Relaxed structures: Fm-3m Al(100) on F-43m ScPtSb(100)

5 cells of Al(100) on 2 of ScPtSb(100), with [031] along [001]; the film is strained by +0.8% and +0.8% in the plane and −0.7% along its normal. The learned potential PET-MAD placed the film on the substrate, for up to three pairs of terminations. DFT then relaxed up to 6 Å on each side of the interface, with the rest of the substrate held and the rest of the film rigid, and the same atoms of each slab alone.

The interface (Al30Pt14Sb14Sc14), relaxed in r2SCAN+rVV10:
72
Lattice="4.482 4.482 0 -4.482 4.482 0 0 0 46.08" pbc="T T F"
Pt -2.237 4.48 6.576
Sb 2.245 2.415 7.568
Sb 2.243 6.547 7.573
Sc 0.034 4.483 7.756
Sc 4.453 4.484 7.754
Pt 0.003 2.242 9.275
Pt 0.002 6.724 9.275
Sc -2.237 2.239 10.834
Sc 2.244 2.247 10.835
Sb -4.476 4.483 10.857
Sb -0.001 4.483 10.857
Pt -2.241 4.482 12.422
Pt 2.241 4.482 12.422
Sc 0 0 14.007
Sb -2.241 2.241 14.007
Sb 2.241 2.241 14.007
Sc 0 4.482 14.007
Pt 0 2.241 15.591
Pt 0 6.723 15.591
Sb 0 0 17.176
Sc -2.241 2.241 17.176
Sc 2.241 2.241 17.176
Sb 0 4.482 17.176
Pt -2.241 4.482 18.76
Pt 2.241 4.482 18.76
Sc 0 0 20.345
Sb -2.241 2.241 20.345
Sb 2.241 2.241 20.345
Sc 0 4.482 20.345
Pt 0 2.241 21.93
Pt 0 6.723 21.93
Sc -2.237 2.244 23.488
Sc 2.235 2.241 23.488
Sb -0.002 4.487 23.52
Sb -0.002 8.96 23.52
Pt -2.244 4.485 25.079
Pt 2.238 4.484 25.07
Sb -2.237 2.244 26.594
Sb 2.226 2.244 26.596
Sc 0.013 4.687 26.771
Sc -0.022 8.766 26.771
Pt -0.008 2.246 28.159
Al -0.012 6.73 29.441
Al 1.799 3.201 29.621
Al -0.908 4.106 29.639
Al -3.597 4.872 29.641
Al 2.66 5.78 29.619
Al -0.012 2.25 31.623
Al -2.693 3.1 31.553
Al 3.616 4.044 31.603
Al 0.842 4.938 31.603
Al -1.813 5.881 31.553
Al 1.775 3.156 33.555
Al -0.916 4.052 33.553
Al -3.592 4.931 33.553
Al 2.681 5.827 33.555
Al -0.013 6.733 33.558
Al -0.013 2.251 35.515
Al -2.702 3.147 35.515
Al 3.572 4.043 35.515
Al 0.883 4.94 35.515
Al -1.806 5.836 35.515
Al 1.779 3.147 37.516
Al -0.91 4.043 37.516
Al -3.599 4.94 37.516
Al 2.675 5.836 37.516
Al -0.014 6.732 37.516
Al -0.014 2.248 39.534
Al -2.703 3.145 39.534
Al 3.572 4.041 39.534
Al 0.883 4.938 39.534
Al -1.807 5.834 39.534

The strained slab of Fm-3m Al(100) alone (Al30), relaxed in r2SCAN+rVV10:
30
Lattice="4.482 4.482 0 -4.482 4.482 0 0 0 24" pbc="T T F"
Al 1.78 3.151 7.079
Al -0.909 4.048 7.079
Al -3.598 4.944 7.079
Al 2.677 5.841 7.079
Al -0.012 6.737 7.079
Al -0.012 2.255 9.077
Al -2.701 3.152 9.077
Al 3.573 4.048 9.077
Al 0.884 4.944 9.077
Al -1.805 5.841 9.077
Al 1.78 3.152 11.045
Al -0.909 4.048 11.045
Al -3.598 4.944 11.045
Al 2.677 5.841 11.045
Al -0.012 6.737 11.045
Al -0.013 2.255 13.003
Al -2.702 3.152 13.003
Al 3.573 4.048 13.003
Al 0.884 4.944 13.003
Al -1.805 5.841 13.003
Al 1.779 3.152 15.005
Al -0.91 4.048 15.005
Al -3.599 4.944 15.005
Al 2.676 5.841 15.005
Al -0.013 6.737 15.005
Al -0.013 2.253 17.023
Al -2.702 3.15 17.023
Al 3.572 4.046 17.023
Al 0.883 4.942 17.023
Al -1.806 5.839 17.023
